Relaxed point defects in HfMgAg2O4 (C2/c)

Each is one defect in a periodic cell, named by the atoms that it adds and removes. Nearby atoms may have rearranged, and its site needn't be the most stable one. Unless it was free, the lattice is the bulk crystal's, which may come from another functional.

One O vacancy (Ag20Hf10Mg10O39, charge +2), loosely relaxed in r2SCAN:
79
Lattice="-8.0797 -3.1679 5.2279 3.3582 -3.1679 10.5035 -6.5058 9.5038 -0.0159" pbc="T T T"
Ag -3.6 2.4 1.348
Mg -6.912 7.106 1.292
O -1.642 -0.72 1.907
O -1.575 2.431 1.955
O -6.443 0.798 3.313
O -6.42 3.925 3.333
O -6.474 7.115 3.315
Hf -1.197 -0.915 3.949
Ag -4.479 0.731 3.906
Hf -7.666 2.303 3.864
Ag -4.392 3.937 3.912
Mg -7.701 5.546 3.91
Ag -4.513 7.147 3.904
Mg -1.395 2.236 3.958
Ag -10.919 7.093 3.972
O -8.954 0.807 4.379
O -2.341 3.948 4.448
O -2.5 0.678 4.546
O -8.927 3.897 4.53
O -8.933 7.101 4.527
O -7.225 2.342 5.948
O -13.709 5.598 5.946
O -0.716 -0.764 5.97
O -7.232 -0.749 5.997
O -7.182 5.499 5.977
Mg -8.607 0.76 6.31
Ag -11.699 2.359 6.517
Hf -8.401 4.02 6.529
Ag -5.185 5.556 6.538
Mg -1.96 -2.422 6.572
Hf -8.43 -2.302 6.564
Ag -5.246 -0.733 6.589
Hf -1.968 0.851 6.576
Ag -5.218 2.351 6.577
Ag -11.696 5.527 6.569
O -3.213 2.367 7.115
O -3.169 5.598 7.131
O -3.227 -0.757 7.16
O -9.654 2.301 7.151
O -9.696 5.448 7.152
O -8.034 -2.4 8.616
O -1.483 -2.365 8.596
O -1.492 0.767 8.58
O -8.019 3.805 8.607
Ag -6.025 0.889 9.133
Ag 0.514 -2.38 9.173
Ag -6.015 -2.33 9.205
Hf -2.728 -0.865 9.195
Mg -2.729 2.404 9.177
Hf -9.543 2.51 9.185
Ag -6.007 3.878 9.196
Hf -2.765 5.449 9.184
Mg -9.243 5.626 9.17
O -4.012 -2.329 9.747
O 2.519 -2.398 9.81
O -3.945 0.772 9.763
O -10.604 4.02 9.79
O -4.013 3.974 9.751
O -8.8 -0.821 11.14
O -8.798 2.43 11.102
O -2.272 -3.967 11.195
O -2.256 -0.758 11.227
O -2.261 2.395 11.231
Ag -6.793 -0.755 11.69
Ag -6.788 2.357 11.73
Ag -6.783 -3.953 11.808
Ag -0.279 -3.926 11.775
Mg -3.548 -2.385 11.779
Mg -10.01 0.763 11.777
Hf -3.499 0.894 11.784
Hf -9.984 4.087 11.883
O -4.81 2.342 12.349
O -4.781 -3.984 12.368
O -4.793 -0.729 12.356
O -9.565 0.822 13.819
O -9.565 3.935 13.864
Mg -4.331 -3.929 14.417
Ag -7.579 -2.383 14.362
Ag -7.575 0.773 14.406

One O vacancy (Ag20Hf10Mg10O39, charge +1, atomic moments summing to 0.6 μB), loosely relaxed in r2SCAN:
79
Lattice="-8.0797 -3.1679 5.2279 3.3582 -3.1679 10.5035 -6.5058 9.5038 -0.0159" pbc="T T T"
Ag -3.605 2.401 1.341
Mg -6.89 7.103 1.299
O -1.643 -0.734 1.899
O -1.579 2.427 1.949
O -6.443 0.795 3.315
O -6.409 3.919 3.325
O -6.446 7.133 3.33
Hf -1.196 -0.907 3.94
Ag -4.469 0.744 3.902
Hf -7.664 2.308 3.868
Ag -4.374 3.934 3.911
Mg -7.681 5.552 3.907
Ag -4.466 7.119 3.9
Mg -1.315 2.269 3.966
Ag -10.928 7.099 3.96
O -8.953 0.817 4.409
O -2.479 0.704 4.534
O -8.928 3.912 4.515
O -2.321 3.957 4.457
O -8.934 7.11 4.514
O -7.224 2.375 5.93
O -13.715 5.6 5.945
O -7.24 -0.774 5.957
O -0.721 -0.76 5.966
O -7.193 5.512 5.966
Mg -8.549 0.767 6.36
Ag -11.686 2.353 6.523
Hf -8.419 4.032 6.528
Ag -5.199 5.551 6.533
Mg -1.965 -2.409 6.567
Hf -8.446 -2.295 6.555
Ag -5.254 -0.74 6.576
Hf -1.98 0.855 6.576
Ag -5.224 2.352 6.593
Ag -11.704 5.541 6.559
O -3.232 -0.761 7.146
O -3.215 2.371 7.121
O -9.709 5.476 7.13
O -3.19 5.59 7.137
O -9.638 2.317 7.167
O -8.032 -2.414 8.599
O -1.501 -2.348 8.594
O -1.507 0.76 8.586
O -8.006 3.904 8.589
Ag -6.22 0.859 9.136
Ag 0.493 -2.382 9.169
Ag -6.015 -2.333 9.198
Hf -2.774 -0.857 9.187
Ag 0.493 0.787 9.155
Hf -9.375 2.446 9.204
Mg -2.751 2.394 9.176
Ag -5.994 3.883 9.2
Hf -2.766 5.446 9.183
Mg -9.241 5.612 9.16
O -4.012 -2.357 9.752
O 2.501 -2.41 9.798
O -4.003 0.761 9.76
O -10.536 3.943 9.762
O -3.999 3.97 9.767
O -2.28 -3.973 11.204
O -8.807 -0.831 11.176
O -2.265 -0.757 11.213
O -8.795 2.43 11.181
O -2.256 2.376 11.226
Ag -6.791 -0.754 11.7
Ag -6.791 -3.949 11.801
Ag -0.283 -3.936 11.772
Mg -3.544 -2.388 11.782
Mg -10.012 0.76 11.787
Hf -3.524 0.89 11.766
Ag -6.769 2.363 11.762
Hf -10.004 4.073 11.86
O -4.792 -3.981 12.364
O -4.788 -0.738 12.36
O -4.784 2.357 12.371
O -9.572 0.815 13.827
O -9.579 3.933 13.851
Mg -4.344 -3.93 14.412
Ag -7.578 0.777 14.4

One Ag vacancy (Ag19Hf10Mg10O40, charge -1), loosely relaxed in r2SCAN:
79
Lattice="-8.0797 -3.1679 5.2279 3.3582 -3.1679 10.5035 -6.5058 9.5038 -0.0159" pbc="T T T"
Ag -3.632 2.404 1.312
Mg -6.906 7.107 1.299
O -1.641 -0.772 1.882
O -1.639 2.375 1.874
O -6.437 0.805 3.321
O -6.433 3.926 3.333
O -6.425 7.138 3.336
Hf -1.124 -0.834 3.923
Ag -4.439 0.772 3.902
Hf -7.682 2.289 3.908
Ag -4.423 3.941 3.947
Mg -7.694 5.585 3.912
Ag -10.923 7.116 3.931
Ag -4.434 7.093 3.899
O -2.442 0.748 4.541
O -8.939 0.813 4.493
O -8.937 3.922 4.503
O -2.423 3.962 4.509
O -8.928 7.161 4.487
O -7.217 -0.802 5.949
O -7.222 2.417 5.948
O -13.719 5.577 5.938
O -0.712 -0.751 5.973
O -7.22 5.529 5.952
Mg -1.969 -2.387 6.542
Ag -5.219 -0.767 6.501
Mg -8.471 0.77 6.532
Ag -11.732 2.4 6.51
Hf -8.474 4.054 6.54
Ag -11.714 5.55 6.537
Ag -5.225 5.56 6.521
Hf -8.437 -2.293 6.596
Ag 1.287 -0.786 6.605
Hf -1.96 0.872 6.578
Ag -5.217 2.386 6.573
Mg -1.967 3.928 6.559
O -3.225 -0.752 7.139
O -9.722 2.416 7.124
O -3.223 2.362 7.139
O -9.726 5.531 7.105
O -3.219 5.571 7.145
O -8.042 -2.413 8.567
O -1.493 -2.356 8.572
O -8.001 0.814 8.575
O -1.504 0.762 8.598
O -8.02 3.931 8.576
Ag -6.01 0.797 9.149
Ag 0.495 -2.383 9.157
Hf -2.83 -0.936 9.189
Mg -9.231 -0.793 9.161
Ag 0.499 0.784 9.202
Hf -9.258 2.285 9.161
Mg -2.747 2.389 9.179
Ag -6.01 3.948 9.194
Hf -2.77 5.464 9.191
Mg -9.294 5.589 9.166
O -3.977 -2.377 9.777
O 2.497 -2.419 9.787
O -4.01 0.762 9.768
O -10.516 3.905 9.752
O -4.01 3.966 9.756
O -2.279 -4.003 11.233
O -8.796 -0.805 11.211
O -2.282 -0.735 11.224
O -8.798 2.403 11.197
O -2.292 2.372 11.224
Ag -0.284 -3.969 11.784
Mg -3.568 -2.406 11.763
Ag -6.806 -0.766 11.785
Hf -3.532 0.873 11.793
Ag -6.789 2.381 11.813
Hf -10.051 4.042 11.784
O -4.797 -3.99 12.392
O -4.8 -0.743 12.389
O -4.791 2.359 12.379
O -9.587 0.811 13.829
O -9.579 3.91 13.819
Mg -4.334 -3.945 14.425
Ag -7.589 0.782 14.392

One Hf vacancy (Ag20Hf9Mg10O40, charge -4), relaxed in r2SCAN:
79
Lattice="-8.0797 -3.1679 5.2279 3.3582 -3.1679 10.5035 -6.5058 9.5038 -0.0159" pbc="T T T"
Ag -3.651 5.54 1.276
Mg -6.89 7.136 1.293
Ag -3.681 2.429 1.352
O -8.284 8.477 1.935
O -1.845 2.646 2.04
O -6.448 0.837 3.253
O -6.434 3.916 3.334
O -6.408 7.114 3.351
Hf -1.145 -0.8 3.787
Ag -4.469 0.757 3.885
Hf -7.676 2.261 3.937
Ag -4.412 3.925 3.946
Mg -7.684 5.598 3.926
Ag -4.427 7.118 3.912
Ag -10.879 7.127 3.954
O -2.476 0.734 4.539
O -8.972 0.834 4.468
O -8.943 3.937 4.501
O -8.894 7.141 4.544
O -2.439 4.006 4.591
O -7.046 -0.518 5.802
O -7.218 2.477 5.937
O -13.578 5.314 5.891
O -0.737 -0.772 6.017
O -7.188 5.521 5.975
Mg -1.934 -2.378 6.538
Ag -5.21 -0.733 6.497
Mg -8.484 0.566 6.537
Hf -1.947 0.856 6.521
Hf -8.47 4.05 6.539
Ag -5.183 5.543 6.538
Ag 1.281 -0.788 6.578
Ag -5.222 2.347 6.565
Mg -1.979 3.946 6.593
Ag -11.681 5.53 6.564
O -3.23 2.326 7.141
O -9.729 2.48 7.129
O -9.688 5.564 7.138
O -3.172 5.561 7.109
O -3.221 -0.765 7.16
O -1.497 -2.358 8.617
O -7.993 0.826 8.601
O -1.52 0.755 8.595
O -8.001 3.924 8.575
O -8.01 -2.41 8.879
Ag 0.515 -2.374 9.138
Mg -9.245 -0.822 9.077
Ag -6.003 0.758 9.128
Hf -9.282 2.26 9.14
Ag -6.018 -2.372 9.213
Hf -2.759 -0.88 9.163
Ag 0.477 0.77 9.217
Mg -2.744 2.43 9.164
Ag -5.994 3.952 9.179
Mg -9.25 5.559 9.167
Hf -2.768 5.547 9.327
O 2.509 -2.413 9.474
O -4.01 -2.365 9.734
O -10.501 3.926 9.739
O -4.008 3.953 9.738
O -4.009 0.746 9.768
O -2.304 -3.975 11.193
O -8.824 -0.784 11.228
O -2.318 -0.783 11.2
O -2.292 2.313 11.205
O -8.763 2.438 11.165
Ag -0.316 -3.988 11.77
Mg -3.557 -2.411 11.774
Ag -6.822 -0.771 11.769
Hf -3.539 0.861 11.806
Ag -6.774 2.415 11.81
Hf -10.057 4.02 11.807
O -4.783 -3.965 12.334
O -4.815 -0.751 12.387
O -4.786 2.32 12.389
O -9.591 0.811 13.795
O -9.516 3.914 13.792
Ag -7.607 0.801 14.385
Mg -4.35 -3.987 14.493

One Hf vacancy (Ag20Hf9Mg10O40, charge -3, atomic moments summing to 0.9 μB), relaxed in r2SCAN:
79
Lattice="-8.0797 -3.1679 5.2279 3.3582 -3.1679 10.5035 -6.5058 9.5038 -0.0159" pbc="T T T"
Ag -3.645 2.392 1.327
Mg -6.893 7.144 1.293
O -8.286 8.495 1.934
O -1.783 2.618 2.011
O -6.456 0.815 3.303
O -6.427 3.911 3.334
O -6.411 7.115 3.35
Hf -1.142 -0.802 3.789
Ag -4.469 0.75 3.899
Hf -7.695 2.282 3.919
Ag -4.413 3.931 3.946
Mg -7.685 5.602 3.925
Ag -10.882 7.12 3.943
Ag -4.43 7.118 3.914
O -2.475 0.75 4.527
O -8.972 0.835 4.481
O -8.944 3.933 4.504
O -2.426 3.983 4.543
O -8.903 7.144 4.541
O -7.103 -0.568 5.835
O -7.222 2.445 5.937
O -13.578 5.327 5.89
O -0.747 -0.771 6.014
O -7.19 5.515 5.972
Mg -1.941 -2.38 6.535
Ag -5.228 -0.735 6.494
Mg -8.478 0.673 6.536
Hf -1.946 0.857 6.519
Ag -11.731 2.396 6.499
Hf -8.469 4.055 6.54
Ag -5.187 5.549 6.539
Ag 1.275 -0.789 6.571
Ag -5.222 2.373 6.569
Mg -1.983 3.946 6.585
Ag -11.681 5.515 6.564
O -3.235 2.33 7.131
O -9.728 2.458 7.132
O -9.692 5.554 7.138
O -3.176 5.561 7.106
O -3.245 -0.759 7.156
O -1.5 -2.358 8.61
O -7.987 0.832 8.587
O -1.521 0.754 8.59
O -7.999 3.923 8.571
O -8 -2.409 8.871
Ag 0.509 -2.381 9.128
Mg -9.198 -0.82 9.113
Ag -6.002 0.77 9.145
Ag -6.013 -2.382 9.232
Hf -2.756 -0.881 9.164
Ag 0.477 0.781 9.202
Hf -9.269 2.281 9.158
Mg -2.744 2.433 9.16
Ag -5.992 3.952 9.18
Mg -9.252 5.563 9.17
Hf -2.772 5.542 9.325
O 2.497 -2.412 9.493
O -4.005 -2.36 9.742
O -10.502 3.924 9.739
O -4.01 3.952 9.742
O -4.006 0.742 9.771
O -2.303 -3.976 11.2
O -8.819 -0.784 11.231
O -2.291 -0.783 11.208
O -2.285 2.315 11.204
O -8.765 2.431 11.171
Ag -0.318 -4.003 11.772
Mg -3.545 -2.414 11.784
Ag -6.815 -0.777 11.772
Hf -3.535 0.869 11.803
Ag -6.773 2.403 11.815
Hf -10.06 4.019 11.81
O -4.788 -3.964 12.335
O -4.8 -0.76 12.382
O -4.783 2.318 12.39
O -9.593 0.813 13.79
O -9.527 3.927 13.802
Ag -7.612 0.801 14.384
Mg -4.398 -3.987 14.455

One interstitial O atom (Ag20Hf10Mg10O41, charge -2), relaxed in r2SCAN:
81
Lattice="-8.0797 -3.1679 5.2279 3.3582 -3.1679 10.5035 -6.5058 9.5038 -0.0159" pbc="T T T"
Hf -0.451 0.838 1.284
Ag -3.671 2.38 1.331
Mg -6.94 7.098 1.295
O -1.754 -0.754 1.938
O -1.692 2.366 1.908
O -6.479 0.817 3.324
O -6.442 3.893 3.331
O -6.461 7.117 3.35
Ag -10.872 7.328 3.841
Hf -1.218 -0.897 3.929
Ag -4.483 0.759 3.895
Hf -7.753 2.277 3.908
Mg -1.212 2.374 3.924
Ag -4.438 3.93 3.947
Mg -7.682 5.55 3.942
Ag -4.464 7.093 3.914
O -2.476 0.731 4.529
O -8.968 0.769 4.508
O -8.893 3.911 4.535
O -2.441 3.976 4.508
O -8.884 7.109 4.549
O -11.833 5.478 4.663
O -7.252 2.355 5.946
O -7.257 -0.825 5.985
O -0.745 -0.767 5.984
O -7.153 5.496 5.991
O -13.87 5.554 6.176
Ag -5.251 -0.847 6.528
Ag -5.274 2.313 6.539
Ag -11.718 2.413 6.504
Mg -2.036 3.908 6.54
Mg -1.944 -2.428 6.575
Ag 1.243 -0.77 6.559
Mg -8.492 0.742 6.55
Hf -1.995 0.854 6.553
Hf -8.446 4.039 6.563
Ag -5.156 5.517 6.612
Ag -11.765 5.554 6.885
O -3.235 -0.808 7.147
O -3.308 2.278 7.084
O -9.711 2.418 7.143
O -9.634 5.507 7.201
O -3.145 5.548 7.207
O -8.064 -2.413 8.597
O -1.457 -2.352 8.643
O -1.539 0.719 8.581
O -8.02 0.773 8.586
O -7.922 3.866 8.6
Ag -6.024 0.75 9.15
Ag -6.047 -2.389 9.207
Ag 0.568 -2.443 9.18
Hf -2.762 -0.901 9.17
Ag 0.469 0.754 9.201
Hf -9.231 2.288 9.18
Mg -2.814 2.389 9.153
Ag -5.873 3.974 9.203
Mg -9.229 5.547 9.182
O -4.026 -2.366 9.746
O -10.516 3.898 9.705
O 2.585 -2.46 9.772
O -4.018 0.74 9.769
O -3.877 4.014 9.778
O -2.349 -3.983 11.197
O -8.839 -0.843 11.166
O -2.312 -0.777 11.214
O -2.284 2.323 11.235
O -8.805 2.426 11.193
Ag -6.836 -0.801 11.746
Ag -0.378 -3.955 11.802
Mg -3.57 -2.409 11.79
Hf -3.54 0.868 11.807
Ag -6.812 2.384 11.838
Hf -10.149 4.026 11.785
O -4.866 -3.935 12.329
O -4.815 -0.762 12.368
O -4.805 2.34 12.386
O -9.614 0.564 13.669
O -9.616 4.107 13.717
Ag -7.533 0.51 14.238
Mg -4.36 -3.953 14.411
Hf -10.362 2.266 14.555

One interstitial O atom (Ag20Hf10Mg10O41, charge -1, atomic moments summing to 0.9 μB), relaxed in r2SCAN:
81
Lattice="-8.0797 -3.1679 5.2279 3.3582 -3.1679 10.5035 -6.5058 9.5038 -0.0159" pbc="T T T"
Hf -0.469 0.863 1.292
Ag -3.68 2.382 1.336
Ag -3.655 5.542 1.296
Mg -6.923 7.105 1.304
O -1.725 -0.76 1.93
O -1.695 2.378 1.908
O -6.468 0.803 3.33
O -6.448 3.898 3.329
O -6.447 7.122 3.351
Hf -1.197 -0.888 3.932
Ag -4.47 0.749 3.9
Hf -7.72 2.276 3.916
Mg -1.206 2.385 3.928
Ag -4.438 3.937 3.943
Mg -7.687 5.553 3.934
Ag -4.457 7.09 3.924
Ag -10.883 7.269 3.887
O -2.461 0.735 4.527
O -8.968 0.782 4.499
O -8.931 3.902 4.51
O -2.44 3.981 4.505
O -8.892 7.122 4.537
O -11.821 5.26 4.735
O -7.254 2.38 5.949
O -7.259 -0.817 5.981
O -0.734 -0.766 5.983
O -7.181 5.494 5.984
O -13.823 5.59 6.154
Ag -5.254 -0.797 6.535
Mg -8.495 0.758 6.548
Ag -5.267 2.343 6.55
Mg -2.041 3.913 6.521
Hf -8.485 4.045 6.544
Mg -1.947 -2.42 6.573
Ag 1.258 -0.788 6.574
Hf -1.99 0.856 6.552
Ag -5.175 5.519 6.606
Ag -11.787 5.642 6.873
O -3.234 -0.792 7.147
O -3.291 2.295 7.094
O -9.726 2.418 7.139
O -9.686 5.523 7.183
O -3.156 5.548 7.221
O -8.049 -2.405 8.592
O -1.468 -2.358 8.635
O -1.527 0.722 8.586
O -8.018 0.785 8.584
O -7.947 3.887 8.581
Ag -6.023 0.764 9.143
Ag -6.045 -2.377 9.223
Ag 0.555 -2.448 9.177
Hf -2.763 -0.901 9.174
Ag 0.476 0.732 9.208
Hf -9.232 2.295 9.173
Mg -2.803 2.378 9.154
Ag -5.893 3.98 9.191
Mg -9.233 5.548 9.185
O -10.52 3.902 9.729
O 2.576 -2.474 9.775
O -4.028 -2.37 9.751
O -4.019 0.744 9.764
O -3.878 4.019 9.772
O -2.336 -3.991 11.213
O -8.821 -0.84 11.174
O -2.32 -0.776 11.216
O -2.291 2.329 11.229
O -8.8 2.423 11.193
Ag -6.818 -0.819 11.719
Ag -0.359 -3.963 11.806
Mg -3.567 -2.416 11.796
Hf -3.549 0.87 11.802
Ag -6.796 2.398 11.801
Hf -10.124 4.02 11.796
O -4.844 -3.957 12.354
O -4.822 -0.764 12.376
O -4.803 2.352 12.38
O -9.594 0.593 13.657
O -9.594 4.04 13.768
Ag -7.539 0.508 14.148
Mg -4.352 -3.961 14.416
Hf -10.442 2.244 14.546

One interstitial Ag atom (Ag21Hf10Mg10O40, charge +1), loosely relaxed in r2SCAN:
81
Lattice="-8.0797 -3.1679 5.2279 3.3582 -3.1679 10.5035 -6.5058 9.5038 -0.0159" pbc="T T T"
Ag -3.632 2.07 1.278
Mg -6.948 7.104 1.302
Ag -3.597 4.723 1.613
O -1.626 -0.749 1.893
O -1.652 2.356 1.886
O -6.41 0.802 3.336
O -6.398 3.912 3.332
O -6.409 7.151 3.319
Hf -1.161 -0.873 3.934
Ag -4.415 0.767 3.9
Hf -7.655 2.286 3.926
Mg -7.648 5.566 3.919
Ag -10.909 7.126 3.919
Ag -4.446 3.886 4.108
O -8.925 0.816 4.499
O -2.411 0.757 4.522
O -8.905 3.932 4.477
O -2.413 3.986 4.519
O -8.914 7.147 4.491
Ag -12.046 3.887 5.827
O -13.689 5.632 5.934
O -7.206 -0.78 5.961
O -0.694 -0.75 5.968
O -7.198 2.431 5.95
O -7.199 5.522 5.952
Hf -8.45 -2.275 6.543
Ag -5.214 -0.532 6.502
Mg -8.448 0.784 6.542
Hf -8.485 4.053 6.526
Ag -5.215 5.567 6.531
Mg -1.914 -2.394 6.552
Hf -1.939 0.886 6.557
Ag -5.203 2.436 6.599
Ag -11.662 6.25 6.782
O -3.212 -0.727 7.137
O -9.681 2.407 7.127
O -3.197 2.373 7.135
O -9.686 5.563 7.121
O -3.205 5.588 7.136
O -7.991 -2.402 8.577
O -1.477 -2.344 8.596
O -7.988 0.794 8.585
O -1.483 0.761 8.596
O -7.981 3.93 8.562
Ag 0.521 -2.388 9.142
Ag -12.484 3.948 9.074
Hf -2.743 -0.876 9.168
Mg -9.252 -0.765 9.16
Ag -5.997 0.785 9.159
Hf -9.216 2.3 9.157
Mg -2.757 2.385 9.166
Ag -5.968 3.96 9.174
Hf -2.754 5.49 9.155
Mg -9.223 5.569 9.157
Ag -6.025 -2.349 9.304
O -10.494 3.919 9.732
O -3.999 -2.36 9.751
O 2.521 -2.402 9.777
O -3.987 0.754 9.769
O -3.962 3.977 9.768
O -2.267 -3.978 11.209
O -8.769 -0.799 11.201
O -2.277 -0.782 11.208
O -2.252 2.327 11.233
O -8.769 2.426 11.194
Ag -6.766 -0.806 11.726
Ag -6.745 2.427 11.733
Ag -6.771 -3.954 11.82
Ag -0.274 -4.007 11.777
Mg -3.528 -2.405 11.796
Mg -10.024 0.778 11.777
Hf -3.526 0.855 11.807
Hf -10.034 4.052 11.767
O -4.776 -3.973 12.375
O -4.776 -0.76 12.386
O -4.777 2.35 12.373
O -9.54 0.828 13.821
O -9.559 3.924 13.808
Ag -7.427 0.814 14.021
Mg -4.311 -3.93 14.413
Ag -7.559 -2.383 14.44

One interstitial Mg atom (Ag20Hf10Mg11O40, charge +2), relaxed in r2SCAN:
81
Lattice="-8.0797 -3.1679 5.2279 3.3582 -3.1679 10.5035 -6.5058 9.5038 -0.0159" pbc="T T T"
Hf -0.419 0.826 1.297
Mg -6.963 7.104 1.278
Ag -3.804 2.096 1.43
O -1.671 -0.761 1.882
O -1.753 2.295 1.889
O -6.457 3.915 3.326
O -6.455 7.146 3.324
O -6.478 0.8 3.374
Hf -1.204 -0.883 3.928
Hf -7.706 2.314 3.887
Mg -1.207 2.386 3.924
Ag -4.436 3.97 3.896
Mg -7.706 5.577 3.907
Ag -10.938 7.079 3.874
Ag -4.474 7.147 3.937
Ag -4.486 0.727 3.951
O -2.468 0.745 4.51
O -9.009 0.805 4.46
O -8.964 3.898 4.519
O -2.438 3.973 4.46
O -8.96 7.143 4.489
O -7.156 -0.882 5.941
O -0.72 -0.742 5.949
O -7.16 2.469 5.94
O -7.241 5.544 5.948
O -13.758 5.574 5.928
Mg -9.916 0.787 6.161
Ag -5.109 -1.035 6.409
Hf -1.989 0.88 6.533
Ag -5.115 2.651 6.481
Mg -1.955 3.942 6.548
Hf -8.497 4.095 6.534
Ag -11.747 5.561 6.547
Ag -5.244 5.614 6.512
Mg -1.957 -2.381 6.555
Ag -11.889 2.643 6.6
Mg -7.123 0.783 6.889
O -3.198 -0.772 7.128
O -3.2 2.392 7.121
O -9.836 2.467 7.123
O -9.746 5.549 7.114
O -3.24 5.582 7.125
O -8.041 -2.394 8.548
O -8.029 3.9 8.547
O -1.51 -2.366 8.607
O -7.983 0.812 8.612
O -1.552 0.76 8.573
Ag -6.035 -2.388 9.171
Ag 0.48 -2.395 9.159
Hf -2.772 -0.888 9.17
Hf -9.29 2.32 9.18
Mg -2.775 2.407 9.164
Ag -6.028 3.954 9.173
Hf -2.78 5.453 9.156
Mg -9.287 5.576 9.161
Ag -6.038 0.819 9.418
O -4.045 -2.359 9.733
O -10.53 3.921 9.74
O -4.042 3.981 9.735
O 2.484 -2.391 9.777
O -4.002 0.758 9.763
O -2.317 -3.971 11.213
O -8.806 -0.808 11.178
O -2.361 -0.781 11.22
O -8.821 2.413 11.185
O -2.355 2.386 11.207
Ag -6.794 -3.965 11.756
Ag -0.322 -4.013 11.771
Mg -3.597 -2.404 11.783
Ag -6.827 -0.784 11.761
Hf -3.567 0.884 11.794
Ag -6.828 2.396 11.84
Hf -10.073 4.055 11.788
O -4.822 -3.97 12.375
O -4.831 -0.752 12.39
O -4.835 2.349 12.384
O -9.594 0.815 13.826
O -9.599 3.915 13.807
Ag -7.591 -2.385 14.13
Mg -4.352 -3.953 14.407
Ag -7.608 0.78 14.395

One interstitial Mg atom (Ag20Hf10Mg11O40, charge +1, atomic moments summing to 0.7 μB), loosely relaxed in r2SCAN:
81
Lattice="-8.0797 -3.1679 5.2279 3.3582 -3.1679 10.5035 -6.5058 9.5038 -0.0159" pbc="T T T"
Mg -6.971 7.102 1.281
Ag -3.792 1.933 1.514
O -1.673 -0.746 1.885
O -1.577 2.452 1.856
O -6.458 0.8 3.345
O -6.445 3.915 3.329
O -6.456 7.143 3.327
Hf -1.202 -0.88 3.931
Hf -7.678 2.314 3.913
Ag -4.42 3.947 3.888
Mg -7.706 5.569 3.911
Ag -10.942 7.088 3.905
Ag -4.487 0.72 3.993
Ag -4.481 7.139 3.961
O -2.456 0.753 4.505
O -8.949 3.898 4.52
O -2.428 3.97 4.478
O -8.955 7.143 4.493
O -8.861 0.809 4.698
O -0.709 -0.751 5.948
O -7.236 5.538 5.949
O -13.747 5.578 5.935
O -7.107 -0.911 5.955
Mg -10.346 0.8 6.023
O -7.126 2.485 5.957
Hf -8.483 -2.316 6.527
Ag -5.132 -0.873 6.509
Ag 1.302 -0.831 6.501
Ag -5.138 2.501 6.548
Hf -8.477 4.067 6.536
Ag -5.242 5.565 6.52
Ag -11.734 5.663 6.546
Mg -1.959 -2.393 6.554
Hf -1.979 0.879 6.552
Ag -11.893 2.846 6.633
Mg -1.963 3.941 6.551
Mg -7.825 0.761 6.665
O -3.182 -0.78 7.132
O -9.709 2.363 7.097
O -3.189 2.389 7.131
O -9.74 5.531 7.109
O -3.238 5.581 7.132
O -8.035 -2.411 8.558
O -1.501 -2.376 8.602
O -7.954 0.824 8.637
O -1.559 0.75 8.565
O -8.039 3.924 8.566
Ag -6.022 -2.389 9.168
Ag 0.487 -2.344 9.181
Hf -2.735 -0.881 9.189
Mg -9.258 -0.767 9.154
Ag -5.982 0.811 9.232
Hf -9.27 2.295 9.165
Mg -2.759 2.4 9.176
Ag -6.03 3.96 9.167
Hf -2.771 5.455 9.166
Mg -9.281 5.57 9.156
O -4.033 -2.368 9.725
O -10.535 3.91 9.74
O -4.043 3.994 9.735
O 2.501 -2.388 9.782
O -3.996 0.752 9.757
O -2.313 -3.983 11.213
O -8.797 -0.806 11.18
O -2.386 -0.784 11.229
O -8.821 2.413 11.19
O -2.387 2.393 11.215
Ag -6.803 -0.732 11.702
Ag -0.317 -4.062 11.765
Mg -3.595 -2.402 11.781
Hf -3.559 0.883 11.787
Ag -6.827 2.372 11.831
Hf -10.073 4.043 11.784
O -4.819 -3.97 12.39
O -4.841 -0.758 12.418
O -4.846 2.342 12.398
O -9.59 0.819 13.831
O -9.592 3.916 13.804
Ag -7.462 -2.343 13.926
Mg -4.312 -3.951 14.431
Ag -7.601 0.729 14.408

One interstitial Hf atom (Ag20Hf11Mg10O40, charge +4), loosely relaxed in r2SCAN:
81
Lattice="-8.0797 -3.1679 5.2279 3.3582 -3.1679 10.5035 -6.5058 9.5038 -0.0159" pbc="T T T"
Mg -6.974 7.102 1.279
Ag -3.892 1.769 1.611
O -1.71 2.474 1.763
O -1.68 -0.723 1.868
O -6.428 3.919 3.328
O -6.444 7.183 3.315
O -6.506 0.779 3.398
Hf -1.22 -0.862 3.926
Hf -7.625 2.37 3.89
Ag -4.413 3.942 3.907
Mg -7.7 5.611 3.891
Ag -10.944 7.09 3.896
Ag -4.492 7.184 4.013
Ag -4.528 0.686 4.085
O -2.427 3.957 4.445
O -2.47 0.775 4.512
O -8.967 3.872 4.527
O -8.958 7.156 4.483
O -9.062 0.841 4.63
O -7.147 -0.879 5.936
O -0.71 -0.738 5.939
O -7.141 2.477 5.938
O -13.731 5.594 5.926
O -7.221 5.553 5.923
Hf -10.443 0.8 5.972
Hf -8.428 -2.376 6.511
Mg -1.955 -2.372 6.547
Ag -5.142 -0.874 6.514
Ag 1.304 -0.87 6.458
Hf -1.99 0.877 6.547
Hf -8.428 4.12 6.519
Ag -5.231 5.557 6.518
Ag -11.71 5.737 6.531
Ag -5.13 2.516 6.552
Mg -1.955 3.927 6.572
Ag -11.964 3.018 6.733
Mg -7.572 0.786 6.788
O -9.783 2.283 7.048
O -3.183 -0.768 7.144
O -3.187 2.381 7.147
O -9.733 5.521 7.105
O -3.233 5.558 7.124
O -8.069 -2.347 8.536
O -8.042 3.868 8.529
O -1.492 -2.384 8.603
O -1.501 0.747 8.601
O -7.959 0.8 8.671
Hf -2.79 5.436 9.139
Ag -6.038 -2.356 9.165
Ag 0.486 -2.387 9.17
Hf -2.748 -0.905 9.177
Mg -9.231 -0.768 9.22
Hf -9.243 2.301 9.244
Mg -2.745 2.4 9.175
Ag -6.022 3.928 9.165
Mg -9.287 5.561 9.159
Ag -5.962 0.822 9.255
O -4.036 -2.364 9.738
O -10.531 3.89 9.73
O 2.482 -2.386 9.782
O -3.964 0.757 9.756
O -4.033 3.972 9.756
O -2.316 -3.991 11.217
O -8.785 -0.807 11.217
O -2.326 -0.769 11.232
O -8.813 2.397 11.208
O -2.311 2.361 11.223
Ag -6.772 -0.682 11.65
Ag -0.318 -4.13 11.756
Mg -3.62 -2.416 11.781
Hf -3.572 0.882 11.771
Ag -6.808 2.371 11.837
Hf -10.083 4.044 11.79
O -4.835 -3.978 12.393
O -4.819 -0.754 12.41
O -4.815 2.351 12.388
Ag -7.486 -2.339 13.728
O -9.597 3.898 13.802
O -9.575 0.809 13.857
Mg -4.288 -4.003 14.413
Ag -7.601 0.756 14.42
